Relaxed structures: C2/c CaGa4O7(110) on R-3m Ba3As2O8(0001)

2 cells of CaGa4O7(110) on 3 of Ba3As2O8(0001), with [001] along [1-210]; the film is strained by +2.9% and −4.7% in the plane and +1.6% along its normal. The learned potential PET-MAD placed the film on the substrate, for up to three pairs of terminations. DFT then relaxed up to 6 Å on each side of the interface, with the rest of the substrate held and the rest of the film rigid, and the same atoms of each slab alone.

The interface (18 As, 27 Ba, 12 Ca, 48 Ga and 156 O atoms), relaxed in r2SCAN+rVV10:
261
Lattice="5.7519 0 0 -2.8759 14.9438 0 0 0 56" pbc="T T F"
Ba 2.88 4.979 6.588
Ba 0.004 9.96 6.588
Ba -2.872 14.941 6.588
O 2.861 0.076 7.016
O 4.256 2.444 7.023
O 1.511 2.469 7.026
O -0.015 5.057 7.016
O 1.38 7.425 7.023
O -1.365 7.45 7.026
O 2.861 10.039 7.016
O -1.496 12.407 7.023
O 1.511 12.431 7.026
As 2.876 1.66 7.616
As 0.001 6.641 7.616
As 2.876 11.622 7.616
O 2.876 4.978 9.044
O 0 9.959 9.044
O -2.876 14.941 9.044
Ba 0.002 3.325 9.102
Ba 2.877 8.307 9.102
Ba 0.001 13.288 9.102
O 2.876 1.651 9.312
O 0 6.632 9.312
O 2.876 11.613 9.312
As 0 0 10.737
As 2.876 4.981 10.737
As 0 9.963 10.737
O 0 1.603 11.293
O 1.488 4.18 11.293
O 4.264 4.18 11.293
O 2.876 6.584 11.293
O -1.388 9.161 11.293
O 1.388 9.161 11.293
O 0 11.566 11.293
O -1.488 14.142 11.293
O 1.488 14.142 11.293
Ba 2.876 1.66 11.861
Ba 0 6.642 11.861
Ba 2.876 11.623 11.861
Ba 0 3.321 13.508
Ba 2.876 8.302 13.508
Ba 0 13.283 13.508
O 1.388 0.802 14.076
O 4.364 0.802 14.076
O 2.876 3.378 14.076
O 1.488 5.783 14.076
O 4.264 5.783 14.076
O 0 8.36 14.076
O -1.388 10.764 14.076
O 1.388 10.764 14.076
O 2.876 13.341 14.076
As 0 0 14.656
As 2.876 4.981 14.656
As 0 9.963 14.656
O 0 3.321 16.087
O 2.876 8.302 16.087
O 0 13.283 16.087
Ba 2.876 1.66 16.218
Ba 0 6.642 16.218
Ba 2.876 11.623 16.218
O 0 0 16.35
O 2.876 4.981 16.35
O 0 9.963 16.35
As 0 3.321 17.781
As 2.876 8.302 17.781
As 0 13.283 17.781
O 1.388 2.519 18.361
O 4.364 2.519 18.361
O 0 4.924 18.361
O 1.488 7.501 18.361
O 4.264 7.501 18.361
O 2.876 9.905 18.361
O -1.388 12.482 18.361
O 1.388 12.482 18.361
O 0 14.886 18.361
Ba 0 0 18.929
Ba 2.876 4.981 18.929
Ba 0 9.963 18.929
Ba 2.876 1.66 20.576
Ba 0 6.642 20.576
Ba 2.876 11.623 20.576
O 1.415 9.056 21.005
O 1.524 4.115 21.094
O -1.562 9.092 21.113
O -0.082 11.69 21.136
O -1.425 14.106 21.122
O 1.322 14.076 21.138
O 4.495 4.132 21.158
O 2.83 6.69 21.235
O 0.139 1.751 21.28
As 2.79 8.326 21.682
As -0.061 13.286 21.724
As 0.145 3.375 21.76
O 2.568 11.749 23.049
Ba -0.05 9.959 23.219
O 3.424 1.439 23.288
O -0.418 7.06 23.323
O 2.619 8.527 23.338
Ba 2.796 14.806 23.331
O 0.247 3.641 23.419
Ba 3.125 4.88 23.358
O -0.15 13.271 23.406
As 2.663 11.631 24.73
As 2.972 1.542 24.906
As -0.071 6.633 24.907
O 1.386 1.088 25.177
O 1.514 6.139 25.15
O -1.703 10.756 25.168
O 1.307 10.824 25.34
O 2.76 13.164 25.409
O 3.286 3.093 25.475
O 4.573 5.575 25.567
Ba 2.736 8.5 25.847
O 3.9 0.427 25.893
O -0.256 8.072 25.9
Ba -0.364 12.98 26.044
Ba 0.731 3.627 26.114
Ga 4.148 0.828 27.707
O -0.148 1.887 27.779
Ga -0.221 8.16 27.786
O 1.252 9.182 27.917
O 2.08 4.739 28.315
O -1.576 9.269 28.34
O -1.623 12.486 28.327
O 2.838 1.901 28.416
Ca 4.036 3.731 28.887
O 1.488 14.329 28.917
O -0.105 6.762 28.995
Ga 1.145 1.716 29.086
Ga 2.552 9.084 29.19
Ca -0.245 10.962 29.195
Ga -2.545 13.532 29.43
Ga 1.598 5.947 29.504
O 1.452 0.045 29.848
O 2.792 7.382 29.858
O 0.179 2.817 30.17
O 1.739 10.296 30.244
Ga 0.263 14.355 30.392
Ga -1.276 6.802 30.487
O 4.083 5.053 30.728
O 0.017 12.582 30.761
O 1.172 5.536 31.239
O 2.819 13.05 31.174
Ga 0.859 3.764 31.512
Ga 2.392 11.332 31.537
O -1.656 10.576 31.91
O 3.615 0.215 31.959
O 2.541 3.066 31.966
O -0.735 7.713 31.953
Ga 3.739 4.421 32.395
Ga -0.487 11.98 32.388
Ga 2.688 1.46 32.914
Ga -1.63 8.977 32.914
O -0.319 3.842 32.965
O 1.201 11.353 32.986
Ca 1.134 6.745 33.154
Ca 2.572 14.216 33.154
O 0.928 1.173 33.382
O 2.366 8.645 33.382
O 3.048 5.467 33.687
O -1.266 12.938 33.687
Ga -0.204 2.42 34.161
Ga 1.234 9.892 34.161
O 3.791 1.897 34.352
O -0.523 9.369 34.352
O -0.103 6.394 35.065
O 1.335 13.866 35.065
Ga 3.891 5.87 35.256
Ga -0.423 13.342 35.256
O 0.64 2.823 35.73
O 2.078 10.295 35.73
O 2.76 7.117 36.034
O -1.554 14.589 36.034
Ca 2.554 1.546 36.263
Ca 3.992 9.017 36.263
Ga 1.009 6.788 36.497
Ga 2.447 14.26 36.497
O 4.044 4.523 36.568
O -0.27 11.995 36.568
Ga -0.015 3.84 37.077
Ga 1.423 11.312 37.077
O 4.383 0.59 37.399
O 0.069 8.062 37.399
O 1.186 5.212 37.487
O 2.624 12.684 37.487
Ga 2.855 4.526 38.02
Ga -1.458 11.998 38.02
O 2.46 2.751 38.201
O -1.854 10.223 38.201
O -0.401 3.171 38.73
O 1.037 10.643 38.73
Ga 4.952 1.397 38.911
Ga 0.638 8.869 38.911
O 0.871 0.71 39.441
O 2.308 8.182 39.441
O 3.425 5.332 39.532
O -0.889 12.804 39.532
Ga 2.071 2.082 39.853
Ga 3.509 9.554 39.853
O 3.765 1.4 40.363
Ga 2.485 6.607 40.433
O -0.549 8.872 40.363
Ga -1.829 14.079 40.433
Ca -0.498 4.377 40.668
Ca 0.94 11.848 40.668
O 0.734 6.277 40.896
O 2.172 13.749 40.896
O 1.416 3.099 41.201
O 2.854 10.57 41.201
Ga 3.916 0.052 41.675
Ga -0.398 7.524 41.675
O 3.596 7.001 41.866
O -0.718 14.473 41.866
O 4.016 4.026 42.579
O -0.297 11.498 42.579
Ga 2.259 3.502 42.77
Ga -2.055 10.974 42.77
O 4.76 0.455 43.243
O 0.446 7.927 43.243
O 1.127 4.749 43.548
O 2.565 12.221 43.548
Ca 2.36 6.649 43.777
Ca -1.954 14.121 43.777
Ga -0.624 4.42 44.011
Ga 0.814 11.892 44.011
O 2.411 2.155 44.082
O 3.849 9.627 44.082
Ga 4.106 1.48 44.583
Ga -0.208 8.952 44.583
O 4.171 5.673 44.908
O -0.143 13.145 44.908
O -0.442 2.84 44.989
O 0.996 10.312 44.989
Ga 1.221 2.129 45.543
Ga 2.659 9.601 45.543
O 0.754 0.366 45.707
O 2.192 7.838 45.707
O 3.623 0.805 46.205
O -0.691 8.277 46.205
Ga -1.013 6.501 46.394
Ga 0.425 13.973 46.394
O 1.759 2.976 47.045
O 3.197 10.447 47.045
O 0.582 5.775 47.057
O 2.02 13.247 47.057
Ga 1.713 7.288 47.399
Ga -2.601 14.76 47.399
O 3.496 6.533 47.836
O -0.818 14.005 47.836
Ga 0.72 4.14 48.009
Ga 2.158 11.611 48.009
Ca 3.54 1.829 48.254
Ca -0.774 9.301 48.254
O 4.731 3.816 48.491
O 0.417 11.287 48.491
O 5.421 0.873 48.646
O 1.107 8.345 48.646
Ga 3.415 4.977 48.747
Ga -0.899 12.449 48.747
O 1.899 4.394 49.403
O 3.337 11.866 49.403

The strained slab of C2/c CaGa4O7(110) alone (12 Ca, 48 Ga and 84 O atoms), relaxed in r2SCAN+rVV10:
144
Lattice="5.7519 0 0 -2.8759 14.9438 0 0 0 35.84" pbc="T T F"
O 0.16 1.534 6.988
O 1.602 9.006 6.986
Ga 4.401 0.976 7.671
O 2.409 5.091 7.745
Ga 0.092 8.452 7.671
O -1.906 12.565 7.744
O 3.078 2.134 7.889
O -1.233 9.609 7.889
Ca 4.269 4.117 8.136
Ca -0.044 11.594 8.134
Ga 1.341 1.8 8.379
Ga 2.783 9.273 8.377
O 0.007 6.891 8.569
O 1.441 14.359 8.569
Ga 1.785 6.131 8.996
Ga -2.531 13.601 8.996
O 1.48 0.17 9.338
O 0.302 2.967 9.339
O 2.922 7.643 9.336
O 1.741 10.439 9.337
Ga -1.24 6.908 10.006
Ga 0.195 14.379 10.007
O 4.194 5.13 10.186
O -0.122 12.601 10.186
O 1.312 5.57 10.683
O 2.747 13.041 10.683
Ga 0.847 3.806 10.845
Ga 2.285 11.276 10.845
O 2.509 3.095 11.393
O -1.806 10.566 11.394
O 3.631 0.264 11.493
O -0.683 7.735 11.494
Ga 3.717 4.45 11.81
Ga -0.598 11.921 11.811
O -0.338 3.77 12.304
O 1.099 11.241 12.303
Ga 2.671 1.525 12.389
Ga -1.643 8.997 12.39
Ca 1.135 6.75 12.612
Ca 2.573 14.222 12.612
O 0.929 1.179 12.84
O 2.367 8.651 12.84
O 3.049 5.472 13.145
O -1.265 12.944 13.145
Ga -0.203 2.426 13.619
Ga 1.235 9.898 13.619
O 3.792 1.903 13.81
O -0.522 9.374 13.81
O -0.102 6.399 14.523
O 1.336 13.871 14.523
Ga 3.892 5.875 14.713
Ga -0.422 13.347 14.713
O 0.641 2.829 15.188
O 2.079 10.3 15.188
O 2.76 7.123 15.492
O -1.553 14.595 15.492
Ca 2.555 1.551 15.721
Ca 3.993 9.023 15.721
O 4.045 4.529 16.026
Ga 1.01 6.793 15.955
O -0.269 12.001 16.026
Ga 2.448 14.265 15.955
Ga -0.014 3.846 16.535
Ga 1.424 11.318 16.535
O 4.384 0.596 16.857
O 1.187 5.217 16.945
O 0.07 8.067 16.857
O 2.625 12.689 16.945
Ga 2.856 4.532 17.477
Ga -1.458 12.003 17.477
O 2.461 2.757 17.659
O -1.853 10.229 17.659
O -0.4 3.176 18.188
O 1.038 10.648 18.188
Ga 4.953 1.402 18.369
Ga 0.639 8.874 18.369
O 0.872 0.716 18.899
O 2.31 8.188 18.899
O 3.426 5.337 18.989
O -0.888 12.809 18.989
Ga 2.072 2.087 19.311
Ga 3.51 9.559 19.311
O 3.766 1.405 19.821
O -0.548 8.877 19.821
Ga 2.486 6.612 19.891
Ga -1.828 14.084 19.891
Ca -0.497 4.382 20.126
Ca 0.941 11.854 20.126
O 0.735 6.282 20.354
O 2.173 13.754 20.354
O 1.417 3.104 20.659
O 2.855 10.576 20.659
Ga 3.917 0.058 21.133
Ga -0.397 7.529 21.133
O 3.597 7.006 21.324
O -0.717 14.478 21.324
O 4.018 4.031 22.037
O -0.296 11.503 22.037
Ga 2.26 3.507 22.227
Ga -2.054 10.979 22.227
O 4.761 0.461 22.701
O 0.447 7.932 22.701
O 1.128 4.755 23.006
O 2.566 12.226 23.006
Ca 2.361 6.655 23.235
Ca -1.953 14.127 23.235
O 2.412 2.161 23.54
Ga -0.623 4.425 23.469
O 3.85 9.633 23.54
Ga 0.815 11.897 23.469
Ga 4.107 1.485 24.041
Ga -0.207 8.957 24.041
O -0.441 2.845 24.447
O 4.172 5.678 24.366
O 0.997 10.317 24.447
O -0.142 13.15 24.366
Ga 1.222 2.135 25.001
Ga 2.66 9.607 25.001
O 0.755 0.372 25.165
O 2.193 7.844 25.165
O 3.624 0.81 25.663
O -0.689 8.282 25.663
Ga -1.012 6.506 25.852
Ga 0.426 13.978 25.852
O 1.76 2.981 26.503
O 0.583 5.78 26.515
O 3.198 10.453 26.503
O 2.021 13.252 26.515
Ga 1.714 7.293 26.857
Ga -2.6 14.765 26.857
O 3.497 6.538 27.294
O -0.817 14.01 27.294
Ga 0.721 4.145 27.467
Ga 2.159 11.617 27.467
Ca 3.541 1.834 27.712
Ca -0.773 9.306 27.712
O 4.732 3.821 27.949
O 0.418 11.293 27.949
O 5.422 0.879 28.104
O 1.109 8.351 28.104
Ga 3.416 4.982 28.205
Ga -0.898 12.454 28.205
O 1.9 4.399 28.861
O 3.338 11.871 28.861
